Relaxed surfaces of Ho2Ge2O7 (P41212)

Miller indices refer to the conventional cell with roughly a = 6.8 Å, c = 12.4 Å. A slab's termination, or an adsorbate's site, needn't be the most stable one. Unless it was free, the lattice is the bulk crystal's, which may come from another functional.

A (001) slab (8 Ge, 8 Ho and 28 O atoms), relaxed in r2SCAN:
44
Lattice="6.7779 0 0 0 6.7779 0 0 0 27.9479" pbc="T T F"
O 0.372 0.102 7.499
Ho 2.395 0.282 8.145
Ge 5.888 0.59 8.547
O 4.451 6.352 8.57
O 5.464 2.219 8.828
O 2.188 1.908 9.333
O 2.115 5.704 9.775
O 6.427 0.301 10.368
O 6.237 4.563 10.674
Ho 4.196 5.647 10.792
Ge 0.72 5.72 10.814
Ge 2.687 2.236 10.957
Ho 5.856 2.472 10.975
O 3.794 3.569 11.06
O 3.879 1.02 11.561
O 1.208 2.366 11.874
O 1.526 5.739 12.359
O 4.354 5.532 13.077
O 5.635 2.899 13.3
O 6.518 0.506 13.89
Ho 4.346 0.875 13.864
Ge 4.426 4.027 13.922
Ge 1.037 6.14 14.026
Ho 0.957 2.514 14.084
O 3.129 2.883 14.057
O 2.246 0.49 14.648
O 0.965 4.634 14.871
O 4.915 4.428 15.588
O 4.597 1.023 16.073
O 0.49 2.369 16.387
O 0.405 6.598 16.888
Ho 2.467 0.917 16.973
Ge 6.076 1.153 16.99
Ge 4.109 4.447 17.134
Ho 0.807 4.52 17.156
O 2.848 5.604 17.274
O 3.038 3.088 17.58
O 5.504 4.463 18.173
O 5.577 1.481 18.614
O 2.075 1.17 19.12
Ge 2.499 2.799 19.401
O 1.062 3.815 19.378
Ho 5.784 3.107 19.803
O 3.761 3.287 20.449

A (101) slab (16 Ge, 16 Ho and 56 O atoms), relaxed in r2SCAN with the first 38 atoms held:
88
Lattice="6.7779 0 0 0 14.0885 0 0 0 27.643" pbc="T T F"
Ge 1.029 3.768 11.705
O 4.359 4.973 11.73
Ho 2.536 0.435 11.781
Ge 6.099 0.37 11.788
Ge 2.36 10.943 11.777
O 1.329 5.499 11.914
O 6.345 7.898 12.134
O 4.625 1.204 12.179
O 2.29 2.715 12.396
O 6.555 3.229 12.782
O 3.612 10.324 12.81
Ge 0.679 6.774 12.955
Ho 4.242 6.803 13.015
Ho 5.787 10.028 13.022
O 1.099 10.926 13.036
Ho 4.38 3.209 13.146
O 0.433 0.281 13.178
O 2.153 7.552 13.449
O 2.865 13.34 13.612
O 6.253 6.132 14.031
O 5.542 11.919 14.194
Ho 0.991 2.174 14.497
O 3.822 5.102 14.465
O 4.488 8.546 14.607
Ho 2.398 9.443 14.621
Ho 0.853 12.668 14.628
Ge 4.068 12.698 14.688
O 0.223 9.147 14.833
O 3.166 2.154 14.861
O 5.679 2.668 15.247
O 1.236 4.178 15.464
O 2.956 11.573 15.509
O 4.718 13.972 15.729
O 0.97 0.41 15.913
Ge 4.418 1.615 15.938
Ho 5.925 4.947 15.862
Ge 2.71 5.013 15.855
Ge 5.749 8.529 15.866
O 2.44 2.51 7.722
O 5.427 1.53 7.915
Ge 3.877 1.976 8.574
O 4.098 8.594 8.596
Ho 0.649 1.745 8.745
O 4.584 11.771 8.753
O 0.538 12.391 8.89
Ho 1.182 5.569 8.992
Ho 2.664 12.501 8.973
O 3.204 5.548 9.076
O 2.988 0.602 9.426
O 1.267 7.699 9.405
O 5.877 5.906 9.532
O 4.502 3.147 9.787
Ge 2.841 8.462 9.762
Ge 5.947 11.822 9.795
Ho 5.794 8.22 9.922
O 0.877 3.624 9.967
Ge 4.494 4.907 9.993
O 2.261 10.11 10.224
O 0.537 0.978 10.699
O 6.057 10.288 10.7
O 3.837 7.828 11.087
O 2.471 12.518 11.076
O 5.584 12.889 11.213
O 2.195 6.582 16.43
O 5.86 6.953 16.567
O 0.448 11.643 16.556
O 3.926 4.404 16.944
O 2.668 9.183 16.943
O 5.65 9.361 17.419
Ge 1.105 0.476 17.65
O 4.266 1.759 17.677
Ho 2.405 11.251 17.721
Ge 2.558 7.649 17.848
O 1.113 2.236 17.856
Ge 6.23 11.01 17.881
O 2.488 13.566 18.111
O 6.377 4.781 18.217
O 4.656 11.772 18.238
O 6.593 13.923 18.567
Ho 6.053 6.97 18.67
Ho 4.571 13.902 18.651
O 3.927 7.08 18.753
Ho 4.038 3.638 18.898
O 1.195 7.7 18.89
O 0.709 10.877 19.047
Ge 0.489 3.406 19.069
O 2.038 3.853 19.728
O 5.829 2.872 19.921

A (201) slab (32 Ge, 32 Ho and 112 O atoms), relaxed in r2SCAN:
176
Lattice="6.7779 0 0 0 25.615 0 0 0 28.2786" pbc="T T F"
O 4.045 10.118 7.668
O 0.88 20.863 7.94
O 0.708 17.575 7.972
O 6.19 23.467 8.072
O 2.591 3.733 8.2
Ho 5.887 0.118 8.385
O 1.083 1.014 8.621
Ge 0.963 19.306 8.642
O 3.969 20.982 8.588
O 5.392 2.371 8.684
O 1.227 9.23 8.67
O 6.093 15.223 8.684
O 3.915 25.083 8.721
O 3.22 6.968 8.754
Ge 2.766 10.08 8.825
Ge 0.531 22.422 8.904
Ho 5.725 9.778 8.98
Ho 1.202 7.041 9.095
O 5.829 7.552 9.134
O 2.025 11.721 9.058
Ge 3.951 3.277 9.161
Ge 6.225 17.005 9.21
Ho 0.828 2.99 9.297
O 3.385 14.239 9.336
O 4.519 17.333 9.261
Ho 4.232 22.932 9.331
Ho 2.556 16.531 9.356
O 1.97 23.227 9.416
O 5.694 12.399 9.537
Ge 5.192 14.039 9.581
O 4.839 4.76 9.744
Ge 4.524 6.496 9.75
O 2.304 18.787 9.671
O 6.453 18.951 9.804
Ho 2.238 25.469 10.021
Ho 4.365 19.729 10.077
O 0.922 5.184 10.191
O 3.803 9.663 10.216
Ge 2.497 12.866 10.244
O 6.32 21.858 10.247
O 3.05 2.347 10.434
O 6.542 25.183 10.416
O 0.557 16.648 10.566
O 6.305 9.923 11.204
O 3.904 24.376 11.29
O 1.187 7.458 11.414
O 3.651 12.377 11.428
O 1.163 13.251 11.362
O 5.393 14.49 11.42
O 2.806 15.903 11.4
O 4.089 21.578 11.386
O 0.481 2.734 11.497
O 4.353 6.901 11.472
Ge 5.443 25.015 11.734
Ge 0.972 5.663 11.846
Ho 5.818 12.026 11.786
Ho 1.208 18.696 11.765
O 3.389 18.694 12.081
O 1.489 20.758 12.235
Ge 0.618 8.953 12.273
Ho 4.18 8.956 12.311
O 2.037 0.411 12.357
Ho 0.794 15.317 12.385
Ge 4.087 15.32 12.422
Ho 6.257 21.71 12.415
O 2.098 9.813 12.541
O 5.977 19.388 12.504
Ho 2.575 2.523 12.591
Ge 2.846 21.808 12.579
O 5.284 0.876 12.711
Ge 6.068 2.464 12.733
O 2.265 4.883 12.75
O 1.808 23.22 12.766
O 4.627 3.438 12.86
O 5.988 23.812 12.909
O 5.126 16.618 13.022
O 6.538 5.52 13.052
Ge 4.699 18.392 13.145
Ho 4.356 5.584 13.325
Ho 2.386 11.927 13.275
O 4.491 11.013 13.418
O 1.133 17.271 13.438
O 6.227 8.542 13.473
O 3.196 14.321 13.521
Ge 2.271 24.765 13.495
O 0.21 11.575 13.654
O 0.342 2.719 14.147
O 3.731 7.686 14.132
O 3.738 21.588 14.054
O 0.349 14.431 14.224
O 3.599 24.445 14.625
O 2.838 1.863 14.806
Ge 5.66 11.254 14.783
O 4.521 18.749 14.84
O 6.585 21.699 14.758
O 1.102 25.007 14.861
Ho 0.967 4.82 14.954
Ho 5.775 24.093 15.004
Ge 1.31 17.628 15.133
O 3.149 4.885 15.227
O 1.737 19.402 15.256
O 1.238 6.967 15.419
O 2.599 12.207 15.37
O 5.654 5.521 15.529
Ge 2.679 7.941 15.546
O 5.197 12.8 15.512
O 1.895 9.528 15.567
O 5.487 0.592 15.737
Ho 5.964 7.882 15.688
Ge 6.235 14.212 15.7
O 2.588 16.632 15.775
O 5.426 9.994 15.921
Ho 2.868 14.31 15.864
Ge 0.698 20.7 15.856
Ho 4.183 20.703 15.893
Ho 0.792 1.449 15.968
Ge 4.007 1.451 16.006
O 4.878 15.262 16.044
O 0 17.325 16.197
Ge 4.361 4.742 16.432
Ge 2.054 11.005 16.544
Ho 4.597 17.324 16.514
Ho 2.429 23.994 16.493
O 0.965 3.504 16.807
O 3.87 7.671 16.781
O 4.576 2.947 16.865
O 0.7 14.441 16.893
O 6.195 20.117 16.879
O 2.004 21.53 16.858
O 4.552 22.769 16.917
O 0.262 23.643 16.851
O 0.515 11.644 16.988
O 2.916 0.482 17.075
O 3.946 19.371 17.713
O 6.438 8.058 17.845
O 3.153 10.837 17.863
O 2.931 14.162 18.031
Ge 5.886 23.154 18.035
O 0.415 0.742 18.063
O 4.311 5.221 18.088
Ho 0.976 16.29 18.202
Ho 5.627 10.551 18.257
Ge 1.135 3.908 18.529
O 1.451 5.644 18.534
O 3.064 17.069 18.475
O 5.693 17.233 18.608
Ge 1.803 21.981 18.698
O 2.305 23.621 18.741
O 5.359 12.792 18.863
Ho 0.843 13.087 18.947
Ho 5.945 19.489 18.922
O 6.774 21.781 18.943
Ho 4.217 7.414 18.982
O 1.13 18.687 19.017
O 2.44 2.852 19.145
Ge 0.562 7.127 19.117
Ge 2.836 19.014 19.069
Ho 4.591 3.364 19.184
O 5.414 24.299 19.22
Ho 2.336 0.627 19.299
Ge 3.919 13.597 19.375
Ge 6.155 0.325 19.454
O 6.609 3.437 19.524
O 4.616 1.175 19.609
O 2.003 8.034 19.594
O 0.526 10.937 19.558
Ge 4.352 16.714 19.636
O 2.704 20.797 19.594
O 4.472 9.391 19.658
O 0.58 15.038 19.691
Ho 2.498 10.287 19.894
O 5.98 6.672 20.079
O 2.801 12.553 20.206
O 4.269 15.157 20.339
O 4.097 18.444 20.307
O 0.656 0.287 20.611
